Relaxed point defects in Bi4SiSe7 (P-3m1)

Each is one defect in a periodic cell, named by the atoms that it adds and removes. Nearby atoms may have rearranged, and its site needn't be the most stable one. Unless it was free, the lattice is the bulk crystal's, which may come from another functional.

One Bi vacancy (Bi27Se49Si7, net moment 1 μB), relaxed in r2SCAN+rVV10:
83
Lattice="-8.1851 -7.0885 0 -2.0463 10.6327 0 -4.0925 0 -22.7982" pbc="T T T"
Si -12.16 -0.039 -22.683
Si -8.716 6.743 -22.706
Si -6.295 10.365 -22.416
Si -10.923 3.299 -22.234
Se -8.944 4.418 -21.751
Se -12.128 -2.132 -21.395
Se -5.937 1.036 -21.361
Se -8.272 -2.479 -21.342
Se -10.433 1.23 -21.319
Se -12.563 4.541 -21.202
Se -6.129 8.318 -21.249
Bi -10.319 -1.368 -19.169
Bi -6.114 -1.175 -19.167
Bi -6.246 5.666 -19.215
Bi -10.444 5.884 -19.192
Bi -12.516 2.329 -19.078
Bi -8.225 2.329 -19.109
Se -6.124 3.416 -17.806
Se -8.256 6.969 -17.75
Se -10.366 -3.61 -17.738
Se -12.482 -0.247 -17.709
Se -4.222 -0.012 -17.657
Se -8.211 0.024 -17.639
Se -10.275 3.502 -17.634
Se -10.218 -5.909 -14.937
Se -8.158 -2.362 -14.935
Se -10.232 1.163 -14.932
Se -6.12 1.186 -14.921
Se -8.159 4.717 -14.928
Se -4.077 4.704 -14.915
Se -6.128 8.252 -14.927
Bi -8.158 -4.735 -13.364
Bi -10.211 -1.195 -13.35
Bi -6.123 -1.187 -13.354
Bi -12.267 2.355 -13.356
Bi -8.166 2.363 -13.355
Bi -4.071 2.354 -13.342
Bi -6.119 5.905 -13.346
Se -10.201 -3.548 -11.401
Se -8.166 -0.004 -11.402
Se -4.06 -0.004 -11.393
Se -6.124 3.536 -11.403
Se -10.215 3.551 -11.402
Se -8.163 7.09 -11.396
Se -4.069 7.093 -11.407
Bi -8.157 -2.36 -9.454
Bi -10.204 1.186 -9.463
Bi -6.111 1.184 -9.47
Bi -8.159 4.728 -9.455
Bi -4.061 4.728 -9.466
Bi -6.114 8.274 -9.453
Bi -2.02 1.187 -9.448
Se -8.149 -4.719 -7.864
Se -10.205 -1.172 -7.882
Se -6.114 -1.175 -7.879
Se -8.153 2.36 -7.893
Se -4.073 2.378 -7.886
Se -6.101 5.911 -7.879
Se -4.064 9.458 -7.871
Se -4.069 0.133 -5.158
Se -10.087 3.537 -5.159
Se -5.971 -3.443 -5.097
Se -8.1 0.095 -5.098
Se -6.102 3.626 -5.127
Se -2.006 3.612 -5.143
Se -3.939 7.196 -5.054
Bi -10.098 1.22 -3.597
Bi -5.992 1.302 -3.575
Bi -1.967 1.282 -3.584
Bi -8.127 4.812 -3.607
Bi -8.127 -2.308 -3.48
Bi -4.035 -2.252 -3.454
Bi -3.979 4.799 -3.493
Se -6.147 6.125 -1.666
Se -8.232 -4.585 -1.587
Se -3.834 2.315 -1.592
Se -2.003 5.791 -1.598
Se -6.14 -1.138 -1.541
Se -1.856 -1.041 -1.4
Se -7.874 2.686 -1.379
Si -1.901 3.585 -0.419
Si -3.567 0.153 -0.104
Si -6.166 -3.131 -0.034

One Se vacancy (Bi28Se48Si7), relaxed in r2SCAN+rVV10:
83
Lattice="-8.1851 -7.0885 0 -2.0463 10.6327 0 -4.0925 0 -22.7982" pbc="T T T"
Si -9.878 -3.73 -22.654
Si -12.369 -0.246 -22.735
Si -6.093 3.821 -22.655
Si -8.125 7.044 -22.49
Se -8.105 -2.542 -21.291
Se -12.343 -2.304 -21.299
Se -10.265 1.164 -21.268
Se -6.094 1.193 -21.277
Se -12.171 4.767 -21.297
Se -8.067 4.81 -21.295
Se -6.207 8.166 -21.273
Bi -12.316 2.395 -19.353
Bi -10.167 -1.217 -19.276
Bi -5.824 -1.004 -19.282
Bi -4.168 2.063 -19.312
Bi -8.211 2.351 -19.286
Bi -6.126 5.904 -19.224
Bi -10.193 5.972 -19.179
Se -12.187 0.046 -17.771
Se -8.109 -0.012 -17.797
Se -10.244 -3.572 -17.733
Se -6.098 3.434 -17.747
Se -10.283 3.473 -17.731
Se -8.122 7.184 -17.69
Se -10.232 -5.928 -14.967
Se -8.168 -2.365 -14.951
Se -6.103 1.156 -14.96
Se -8.166 4.712 -14.969
Se -4.073 4.724 -14.958
Se -6.109 8.288 -14.961
Se -10.204 1.165 -14.943
Bi -8.165 -4.733 -13.39
Bi -10.211 -1.191 -13.364
Bi -6.117 -1.19 -13.373
Bi -12.258 2.357 -13.373
Bi -8.165 2.355 -13.379
Bi -4.075 2.351 -13.38
Bi -6.12 5.898 -13.39
Se -10.208 -3.562 -11.419
Se -8.164 -0.006 -11.416
Se -4.071 -0.003 -11.421
Se -10.199 3.537 -11.423
Se -6.12 3.549 -11.428
Se -8.18 7.07 -11.426
Se -4.081 7.076 -11.418
Bi -8.17 -2.37 -9.47
Bi -10.216 1.176 -9.471
Bi -6.123 1.174 -9.464
Bi -2.03 1.174 -9.465
Bi -8.167 4.719 -9.468
Bi -4.076 4.719 -9.473
Bi -6.125 8.264 -9.472
Se -8.166 -4.735 -7.881
Se -10.22 -1.184 -7.894
Se -6.125 -1.184 -7.891
Se -4.071 2.35 -7.884
Se -8.169 2.355 -7.882
Se -6.116 5.905 -7.891
Se -4.083 9.438 -7.89
Se -6.136 -3.513 -5.067
Se -8.245 -0.001 -5.072
Se -6.133 3.59 -5.079
Se -2.064 3.581 -5.092
Se -4.132 -0.034 -5.037
Se -10.295 3.524 -5.038
Se -4.137 7.108 -5.011
Bi -8.23 -2.332 -3.552
Bi -4.117 4.701 -3.555
Bi -4.172 -2.318 -3.479
Bi -6.222 1.22 -3.486
Bi -2.106 1.173 -3.403
Bi -10.31 1.253 -3.445
Bi -8.255 4.749 -3.415
Se -8.246 -4.799 -1.517
Se -2.006 -1.08 -1.515
Se -4.242 2.32 -1.46
Se -8.171 2.446 -1.51
Se -6.201 5.818 -1.453
Se -6.172 -1.047 -1.424
Se -1.944 5.834 -1.424
Si -0.254 0.184 -0.168
Si -4.46 0.245 -0.115
Si -6.4 3.557 -0.133

One Se vacancy (Bi28Se48Si7, charge +2), loosely relaxed in r2SCAN+rVV10:
83
Lattice="8.1851 7.0885 0 10.2313 -3.5442 0 2.0463 3.5442 -22.7982" pbc="T T T"
Si 12.854 5.919 -22.781
Si 16.951 6.442 -22.738
Si 8.462 6.93 -22.452
Se 13.77 7.874 -21.787
Se 9.853 1.001 -21.461
Se 16.573 4.599 -21.367
Se 4.083 4.642 -21.29
Se 8.115 4.817 -21.214
Se 12.238 4.469 -21.122
Se 10.108 8.135 -21.11
Bi 4.043 2.301 -19.265
Bi 6.152 5.751 -19.255
Bi 10.192 5.845 -19.303
Bi 14.256 5.756 -19.262
Bi 8.041 2.219 -19.235
Bi 12.274 2.15 -19.16
Bi 18.389 5.724 -19.216
Se 10.042 3.304 -17.774
Se 14.158 3.44 -17.658
Se 12.294 6.999 -17.72
Se 16.252 7.013 -17.684
Se 12.326 -0.163 -17.617
Se 6.045 3.508 -17.632
Se 8.093 6.991 -17.627
Se 6.109 1.189 -14.923
Se 10.212 1.157 -14.919
Se 14.296 1.177 -14.908
Se 8.164 4.713 -14.923
Se 12.224 4.707 -14.925
Se 16.326 4.722 -14.937
Se 10.214 8.251 -14.916
Bi 4.055 2.355 -13.322
Bi 8.145 2.352 -13.335
Bi 12.233 2.358 -13.323
Bi 6.103 5.905 -13.33
Bi 10.187 5.895 -13.319
Bi 14.275 5.899 -13.348
Bi 18.372 5.896 -13.333
Se 8.134 -0.009 -11.399
Se 12.214 -0.008 -11.387
Se 6.109 3.549 -11.393
Se 10.182 3.537 -11.374
Se 14.28 3.552 -11.406
Se 8.138 7.08 -11.382
Se 12.231 7.09 -11.389
Bi 14.277 1.178 -9.464
Bi 1.996 1.181 -9.443
Bi 6.087 1.181 -9.443
Bi 10.176 1.177 -9.434
Bi 8.137 4.726 -9.417
Bi 12.23 4.728 -9.441
Bi 16.327 4.721 -9.439
Se 4.03 2.374 -7.874
Se 12.218 2.364 -7.871
Se 16.289 2.363 -7.853
Se 14.273 5.916 -7.851
Se 10.165 -1.189 -7.848
Se 8.109 2.363 -7.84
Se 10.19 5.913 -7.837
Se 12.342 0.089 -5.234
Se 10.293 3.55 -5.112
Se 14.292 3.612 -5.1
Se 8.222 7.065 -5.131
Se 4.368 0.245 -4.985
Se 6.105 3.658 -5.031
Se 8.277 0.17 -4.938
Bi 10.359 1.217 -3.568
Bi 2.136 1.262 -3.606
Bi 14.306 1.276 -3.612
Bi 8.307 4.767 -3.606
Bi 16.421 4.777 -3.488
Bi 12.368 4.774 -3.44
Bi 6.13 1.332 -3.236
Se 6.18 -1.124 -1.568
Se 16.438 2.364 -1.558
Se 10.198 6.173 -1.599
Se 3.925 2.35 -1.497
Se 10.156 -1.274 -1.423
Se 8.875 2.579 -1.201
Si 12.774 3.312 -0.906
Si 0.316 0.14 -0.157
Si 3.84 0.35 -0.172
Si 8.155 -0.443 -0.143

One Se vacancy (Bi28Se48Si7, charge +1, atomic moments summing to 0.5 μB), relaxed in r2SCAN+rVV10:
83
Lattice="8.1851 7.0885 0 10.2313 -3.5442 0 2.0463 3.5442 -22.7982" pbc="T T T"
Si 12.903 6.245 -22.677
Si 8.329 6.974 -22.492
Se 9.738 0.952 -21.576
Se 13.885 7.968 -21.456
Se 16.513 4.632 -21.401
Se 4.073 4.621 -21.278
Se 12.357 4.599 -21.179
Se 8.096 4.853 -21.24
Se 10.054 8.231 -21.134
Bi 3.997 2.238 -19.375
Bi 10.187 5.868 -19.376
Bi 6.11 5.757 -19.275
Bi 12.231 2.17 -19.212
Bi 8.051 2.267 -19.227
Bi 14.217 5.839 -19.248
Bi 18.357 5.779 -19.221
Se 10.067 3.409 -17.786
Se 12.227 -0.089 -17.652
Se 14.119 3.395 -17.706
Se 6.029 3.501 -17.693
Se 8.092 7.008 -17.67
Se 12.226 7.007 -17.705
Se 16.249 7.108 -17.654
Se 6.092 1.178 -14.919
Se 10.195 1.166 -14.914
Se 14.284 1.162 -14.907
Se 8.147 4.709 -14.924
Se 12.218 4.7 -14.924
Se 16.311 4.714 -14.938
Se 10.194 8.254 -14.921
Bi 4.037 2.346 -13.325
Bi 8.13 2.346 -13.333
Bi 12.221 2.348 -13.325
Bi 6.083 5.895 -13.336
Bi 10.172 5.892 -13.333
Bi 14.26 5.891 -13.346
Bi 18.355 5.892 -13.343
Se 8.12 -0.016 -11.398
Se 12.206 -0.022 -11.388
Se 6.09 3.541 -11.388
Se 10.175 3.536 -11.383
Se 14.272 3.538 -11.402
Se 8.127 7.076 -11.39
Se 12.217 7.079 -11.384
Bi 14.26 1.166 -9.454
Bi 1.981 1.167 -9.439
Bi 6.073 1.167 -9.439
Bi 10.163 1.162 -9.445
Bi 8.125 4.713 -9.429
Bi 12.221 4.711 -9.446
Bi 16.311 4.71 -9.444
Se 10.154 -1.193 -7.852
Se 4.017 2.36 -7.863
Se 8.109 2.353 -7.854
Se 12.202 2.351 -7.874
Se 16.288 2.352 -7.856
Se 14.26 5.9 -7.854
Se 10.178 5.893 -7.849
Se 12.341 0.097 -5.116
Se 6.263 3.636 -5.07
Se 14.334 3.588 -5.069
Se 8.303 7.1 -5.106
Se 10.383 3.539 -5.035
Se 4.394 0.226 -4.935
Se 8.345 0.158 -4.917
Bi 14.363 1.25 -3.554
Bi 8.347 4.768 -3.595
Bi 2.186 1.247 -3.506
Bi 16.482 4.79 -3.482
Bi 10.406 1.219 -3.423
Bi 12.417 4.696 -3.382
Bi 6.217 1.338 -3.272
Se 6.256 -1.079 -1.591
Se 16.46 2.348 -1.553
Se 4.033 2.341 -1.468
Se 10.262 6.155 -1.52
Se 10.176 -1.27 -1.418
Si 12.739 2.656 -1.312
Se 8.923 2.739 -1.135
Si 8.122 -0.47 -0.144
Si 0.28 0.086 -0.118
Si 3.866 0.304 -0.131
Si 14.758 2.874 -0.074

One Se vacancy (Bi28Se48Si7, charge -2), loosely relaxed in r2SCAN+rVV10:
83
Lattice="8.1851 7.0885 0 10.2313 -3.5442 0 2.0463 3.5442 -22.7982" pbc="T T T"
Si 8.132 7.144 -22.561
Se 13.81 7.774 -21.679
Se 10.308 1.198 -21.296
Se 12.238 4.573 -21.259
Se 16.415 4.688 -21.313
Se 8.139 4.804 -21.26
Se 4.042 4.619 -21.237
Se 10.027 8.24 -21.203
Bi 4.002 2.27 -19.435
Bi 8.085 2.324 -19.376
Bi 6.037 5.816 -19.445
Bi 10.122 5.896 -19.401
Bi 12.287 2.16 -19.316
Bi 14.209 5.799 -19.263
Bi 18.308 5.792 -19.33
Se 10.024 3.4 -17.852
Se 6.054 3.484 -17.819
Se 16.232 7.107 -17.754
Se 12.304 -0.108 -17.736
Se 14.267 3.476 -17.703
Se 8.084 7.045 -17.744
Se 12.223 7.004 -17.742
Se 6.181 1.22 -14.904
Se 10.28 1.21 -14.901
Se 14.378 1.211 -14.897
Se 12.31 4.744 -14.905
Se 8.227 4.76 -14.902
Se 16.41 4.765 -14.902
Se 10.279 8.297 -14.899
Bi 4.127 2.395 -13.308
Bi 8.214 2.398 -13.318
Bi 12.309 2.395 -13.311
Bi 6.169 5.943 -13.31
Bi 10.262 5.938 -13.31
Bi 14.353 5.944 -13.318
Bi 18.447 5.939 -13.311
Se 8.204 0.025 -11.368
Se 12.3 0.025 -11.358
Se 6.172 3.582 -11.357
Se 10.256 3.571 -11.357
Se 14.346 3.582 -11.367
Se 8.215 7.121 -11.352
Se 12.304 7.122 -11.356
Bi 2.07 1.214 -9.395
Bi 6.165 1.212 -9.392
Bi 10.251 1.212 -9.402
Bi 14.344 1.211 -9.405
Bi 8.209 4.755 -9.386
Bi 12.299 4.759 -9.398
Bi 16.386 4.751 -9.399
Se 10.23 -1.16 -7.815
Se 4.108 2.405 -7.814
Se 8.201 2.387 -7.803
Se 12.277 2.397 -7.82
Se 16.371 2.391 -7.807
Se 10.245 5.941 -7.798
Se 14.331 5.935 -7.801
Se 12.293 0.035 -5.136
Se 8.224 -0.033 -5.027
Se 4.215 0.129 -5.02
Se 6.306 3.524 -5.037
Se 10.282 3.539 -4.967
Se 14.302 3.48 -5.007
Se 8.231 7.042 -5.011
Bi 14.273 1.127 -3.543
Bi 10.37 1.191 -3.465
Bi 2.129 1.13 -3.448
Bi 6.153 1.139 -3.448
Bi 8.202 4.73 -3.41
Bi 16.354 4.716 -3.441
Bi 12.285 4.552 -3.161
Si 12.43 2.237 -1.601
Se 6.178 -1.195 -1.454
Se 4.088 2.231 -1.452
Se 16.349 2.387 -1.463
Se 10.278 6.071 -1.549
Se 10.117 -1.289 -1.435
Se 8.631 2.532 -1.223
Si 3.922 0.162 -0.202
Si 10.028 -3.435 -0.053
Si 10.687 2.566 -0.114
Si 14.07 3.251 -0.128
Si 8.222 -0.306 -0.023

One Se vacancy (Bi28Se48Si7, charge -1, atomic moments summing to 0.5 μB), relaxed in r2SCAN+rVV10:
83
Lattice="8.1851 7.0885 0 10.2313 -3.5442 0 2.0463 3.5442 -22.7982" pbc="T T T"
Si 12.278 0.218 -22.737
Si 8.186 6.99 -22.536
Se 13.819 7.877 -21.555
Se 16.448 4.667 -21.372
Se 10.278 1.166 -21.315
Se 3.961 4.615 -21.268
Se 12.243 4.593 -21.183
Se 8.116 4.868 -21.238
Se 10.013 8.247 -21.183
Bi 8.092 2.308 -19.357
Bi 10.13 5.896 -19.384
Bi 12.162 9.307 -19.443
Bi 6.038 5.801 -19.317
Bi 14.207 5.835 -19.281
Bi 18.344 5.819 -19.303
Bi 12.237 2.183 -19.227
Se 10.01 3.427 -17.809
Se 6.034 3.492 -17.788
Se 12.236 -0.121 -17.681
Se 14.236 3.484 -17.672
Se 8.033 7.033 -17.715
Se 12.233 7.013 -17.718
Se 16.231 7.161 -17.741
Se 6.167 1.218 -14.902
Se 10.261 1.208 -14.897
Se 14.357 1.206 -14.894
Se 12.292 4.745 -14.906
Se 8.21 4.757 -14.898
Se 16.391 4.766 -14.905
Se 10.264 8.292 -14.893
Bi 4.114 2.39 -13.314
Bi 8.203 2.39 -13.322
Bi 12.295 2.392 -13.316
Bi 6.153 5.942 -13.318
Bi 10.248 5.932 -13.313
Bi 14.337 5.939 -13.327
Bi 18.43 5.937 -13.319
Se 8.189 0.023 -11.383
Se 12.286 0.023 -11.376
Se 6.157 3.58 -11.374
Se 10.242 3.567 -11.37
Se 14.331 3.579 -11.385
Se 8.199 7.116 -11.368
Se 12.288 7.12 -11.37
Bi 2.055 1.21 -9.422
Bi 6.15 1.203 -9.418
Bi 10.239 1.205 -9.43
Bi 14.332 1.204 -9.432
Bi 16.376 4.745 -9.426
Bi 8.197 4.751 -9.408
Bi 12.287 4.752 -9.423
Se 12.268 2.388 -7.855
Se 10.216 -1.161 -7.85
Se 4.092 2.398 -7.847
Se 8.187 2.383 -7.837
Se 16.358 2.388 -7.842
Se 10.237 5.937 -7.83
Se 14.32 5.932 -7.839
Se 12.254 0.04 -5.172
Se 6.308 3.542 -5.086
Se 8.237 7.063 -5.063
Se 8.222 -0.007 -5.004
Se 4.289 0.134 -4.968
Se 14.272 3.517 -5.024
Se 10.33 3.558 -4.972
Bi 14.3 1.119 -3.619
Bi 2.138 1.15 -3.493
Bi 10.366 1.183 -3.457
Bi 8.262 4.729 -3.528
Bi 16.339 4.723 -3.452
Bi 6.187 1.17 -3.359
Bi 12.341 4.576 -3.113
Si 12.44 2.221 -1.564
Se 6.221 -1.157 -1.464
Se 4.057 2.253 -1.45
Se 16.279 2.342 -1.506
Se 10.281 6.109 -1.539
Se 10.14 -1.269 -1.415
Se 8.722 2.652 -1.179
Si 14.325 2.799 -0.289
Si 3.847 0.187 -0.194
Si 8.238 -0.366 -0.036
Si 10.735 2.643 -0.006

Se in place of one Si atom (Bi28Se50Si6, charge +2), loosely relaxed in r2SCAN+rVV10:
84
Lattice="8.1851 7.0885 0 10.2313 -3.5442 0 2.0463 3.5442 -22.7982" pbc="T T T"
Si 5.657 3.184 -22.712
Si 9.888 3.811 -22.662
Si 12.001 7.278 -22.742
Se 14.922 2.867 -21.671
Se 3.661 4.223 -21.572
Se 16.447 5.423 -21.619
Se 11.89 4.683 -21.409
Se 10.248 1.297 -21.299
Se 8.151 4.795 -21.233
Se 10.254 8.293 -21.214
Se 14.071 8.287 -21.231
Bi 8.08 2.416 -19.424
Bi 18.384 6.05 -19.357
Bi 10.065 6.022 -19.253
Bi 4.048 2.315 -19.203
Bi 14.256 5.907 -19.23
Bi 12.34 2.398 -19.113
Bi 6.146 5.904 -18.899
Se 10.179 3.499 -17.799
Se 16.251 7.098 -17.783
Se 12.174 0.064 -17.656
Se 12.261 7.022 -17.664
Se 6.158 3.529 -17.582
Se 8.154 7.196 -17.582
Se 14.284 3.586 -17.503
Se 6.163 1.122 -14.913
Se 10.243 1.133 -14.917
Se 4.118 4.676 -14.913
Se 8.214 4.68 -14.916
Se 12.286 4.677 -14.91
Se 16.396 4.685 -14.913
Se 10.269 8.229 -14.92
Bi 4.112 2.315 -13.329
Bi 8.197 2.311 -13.329
Bi 12.286 2.313 -13.331
Bi 6.152 5.86 -13.329
Bi 10.234 5.86 -13.329
Bi 14.33 5.852 -13.324
Bi 18.431 5.869 -13.335
Se 8.19 -0.055 -11.393
Se 12.287 -0.049 -11.391
Se 6.144 3.497 -11.39
Se 10.24 3.491 -11.397
Se 14.329 3.483 -11.389
Se 8.186 7.037 -11.393
Se 12.285 7.033 -11.393
Bi 2.043 1.122 -9.458
Bi 6.134 1.121 -9.451
Bi 10.228 1.12 -9.454
Bi 8.189 4.67 -9.46
Bi 12.278 4.663 -9.451
Bi 14.33 1.122 -9.446
Bi 16.367 4.667 -9.447
Se 10.221 -1.235 -7.869
Se 4.072 2.302 -7.861
Se 8.169 2.303 -7.871
Se 12.265 2.296 -7.862
Se 6.142 5.845 -7.858
Se 14.305 5.849 -7.87
Se 10.219 5.852 -7.872
Se 8.203 -0.107 -5.194
Se 14.37 3.449 -5.222
Se 10.254 3.451 -5.234
Se 4.096 -0.075 -5.054
Se 6.12 3.43 -5.119
Se 8.271 7.073 -5.117
Se 12.298 -0.091 -5.03
Bi 8.259 4.628 -3.729
Bi 12.265 4.611 -3.654
Bi 16.283 4.627 -3.716
Bi 10.159 1.065 -3.57
Bi 6.139 1.174 -3.524
Bi 2.073 1.137 -3.426
Bi 14.292 1.067 -3.433
Se 4.297 2.378 -1.677
Se 10.278 5.667 -1.572
Se 10.192 -1.161 -1.505
Se 16.578 2.327 -1.502
Se 8.071 2.494 -1.493
Se 12.089 2.106 -1.405
Se 14.223 5.186 -1.321
Si 11.312 0.33 -0.249
Si 6.097 3.614 -0.225
Si 15.259 3.584 -0.077

Se in place of one Si atom (Bi28Se50Si6), loosely relaxed in r2SCAN+rVV10:
84
Lattice="8.1851 7.0885 0 10.2313 -3.5442 0 2.0463 3.5442 -22.7982" pbc="T T T"
Si 9.527 2.893 -22.627
Si 12.208 7.309 -22.632
Si 14.33 3.792 -22.531
Se 8.468 4.529 -21.469
Se 10.125 1.138 -21.322
Se 16.233 4.739 -21.289
Se 14.278 8.195 -21.262
Se 10.317 8.257 -21.286
Se 4.221 4.772 -21.239
Se 12.49 4.875 -21.091
Bi 4.11 2.397 -19.376
Bi 12.248 2.397 -19.392
Bi 6.068 5.83 -19.299
Bi 10.304 5.994 -19.299
Bi 8.244 2.331 -19.211
Bi 14.331 5.955 -19.227
Bi 18.436 5.858 -19.125
Se 14.329 3.437 -17.753
Se 12.288 0.012 -17.748
Se 6.142 3.545 -17.699
Se 10.277 3.549 -17.72
Se 8.236 7.093 -17.672
Se 12.254 7.127 -17.695
Se 16.51 7.134 -17.592
Se 6.202 1.151 -14.932
Se 10.306 1.156 -14.919
Se 4.151 4.686 -14.925
Se 8.247 4.689 -14.938
Se 12.343 4.694 -14.937
Se 16.429 4.685 -14.938
Se 10.291 8.25 -14.928
Bi 10.275 5.877 -13.354
Bi 14.371 5.874 -13.351
Bi 4.136 2.329 -13.341
Bi 8.235 2.329 -13.343
Bi 12.326 2.333 -13.336
Bi 6.184 5.87 -13.349
Bi 18.461 5.878 -13.343
Se 8.22 -0.037 -11.399
Se 12.312 -0.036 -11.407
Se 6.181 3.506 -11.395
Se 10.27 3.517 -11.405
Se 14.368 3.51 -11.398
Se 8.227 7.049 -11.408
Se 12.32 7.046 -11.401
Bi 2.073 1.145 -9.467
Bi 6.166 1.136 -9.451
Bi 10.259 1.144 -9.466
Bi 14.357 1.141 -9.455
Bi 8.214 4.688 -9.459
Bi 12.31 4.685 -9.458
Bi 16.401 4.683 -9.463
Se 10.244 -1.217 -7.886
Se 4.104 2.322 -7.866
Se 8.2 2.323 -7.872
Se 12.295 2.32 -7.871
Se 6.152 5.862 -7.869
Se 10.247 5.881 -7.874
Se 14.343 5.857 -7.868
Se 12.223 -0.058 -5.157
Se 10.215 3.557 -5.19
Se 8.184 7.1 -5.152
Se 8.213 -0.055 -5.102
Se 4.182 -0.049 -5.083
Se 6.17 3.484 -5.054
Se 14.371 3.477 -5.046
Bi 10.214 1.201 -3.735
Bi 12.188 4.667 -3.595
Bi 2.044 1.164 -3.54
Bi 14.291 1.152 -3.474
Bi 16.457 4.647 -3.465
Bi 8.107 4.763 -3.496
Bi 6.161 1.17 -3.42
Se 16.226 2.175 -1.564
Se 8.113 2.612 -1.56
Se 6.026 -1.35 -1.467
Se 4.141 2.243 -1.516
Se 12.313 2.311 -1.492
Se 10.333 5.881 -1.502
Se 10.323 -2.275 -1.277
Se 9.383 -0.094 -1.024
Si 6.269 3.575 -0.273
Si 3.858 0.066 -0.109
Si 14.043 3.3 -0.026

Se in place of one Si atom (Bi28Se50Si6, charge +1, atomic moments summing to 0.6 μB), loosely relaxed in r2SCAN+rVV10:
84
Lattice="8.1851 7.0885 0 10.2313 -3.5442 0 2.0463 3.5442 -22.7982" pbc="T T T"
Si 5.651 3.163 -22.771
Si 9.851 3.726 -22.752
Si 16.886 7.122 -22.791
Si 11.977 7.172 -22.772
Se 3.552 4.073 -21.672
Se 14.851 2.705 -21.629
Se 11.965 4.729 -21.375
Se 16.548 5.095 -21.408
Se 10.148 1.228 -21.339
Se 8.16 4.787 -21.253
Se 10.248 8.236 -21.257
Se 14.217 8.262 -21.309
Bi 8.138 2.417 -19.468
Bi 4.086 2.328 -19.261
Bi 14.294 5.909 -19.303
Bi 10.101 6.008 -19.272
Bi 18.414 6.033 -19.328
Bi 12.356 2.396 -19.201
Bi 6.208 5.955 -18.959
Se 10.239 3.485 -17.826
Se 16.284 7.089 -17.8
Se 12.284 0.064 -17.693
Se 6.159 3.556 -17.657
Se 12.288 7.031 -17.712
Se 14.294 3.586 -17.579
Se 8.201 7.194 -17.578
Se 6.171 1.13 -14.918
Se 10.26 1.127 -14.929
Se 4.138 4.681 -14.915
Se 8.227 4.682 -14.921
Se 12.299 4.682 -14.916
Se 16.405 4.687 -14.915
Se 10.283 8.234 -14.917
Bi 4.12 2.319 -13.326
Bi 8.211 2.311 -13.34
Bi 12.296 2.314 -13.337
Bi 6.162 5.865 -13.327
Bi 10.247 5.862 -13.331
Bi 14.339 5.857 -13.328
Bi 18.442 5.868 -13.335
Se 8.202 -0.05 -11.394
Se 12.295 -0.043 -11.387
Se 6.158 3.498 -11.391
Se 10.251 3.493 -11.397
Se 14.335 3.486 -11.39
Se 8.198 7.044 -11.391
Se 12.294 7.034 -11.391
Bi 2.051 1.126 -9.454
Bi 8.196 4.677 -9.454
Bi 6.141 1.122 -9.445
Bi 10.238 1.122 -9.445
Bi 14.336 1.129 -9.435
Bi 12.286 4.669 -9.442
Bi 16.377 4.668 -9.447
Se 10.226 -1.236 -7.866
Se 4.083 2.307 -7.854
Se 8.175 2.309 -7.866
Se 6.149 5.854 -7.858
Se 10.228 5.858 -7.866
Se 14.317 5.853 -7.863
Se 12.272 2.303 -7.848
Se 10.231 3.511 -5.157
Se 14.396 3.489 -5.18
Se 8.23 -0.07 -5.146
Se 6.122 3.469 -5.108
Se 8.272 7.082 -5.075
Se 4.083 -0.074 -5.032
Se 12.291 -0.105 -5.013
Bi 8.187 4.658 -3.671
Bi 16.273 4.674 -3.653
Bi 12.296 4.673 -3.573
Bi 6.117 1.132 -3.452
Bi 10.163 1.117 -3.538
Bi 14.326 1.071 -3.441
Bi 2.056 1.159 -3.395
Se 4.281 2.391 -1.652
Se 10.283 5.629 -1.582
Se 6.143 -1.374 -1.511
Se 10.182 -1.106 -1.469
Se 8.111 2.422 -1.5
Se 16.36 2.375 -1.443
Se 12.201 2.086 -1.335
Si 11.35 0.329 -0.192
Si 6.045 3.692 -0.124
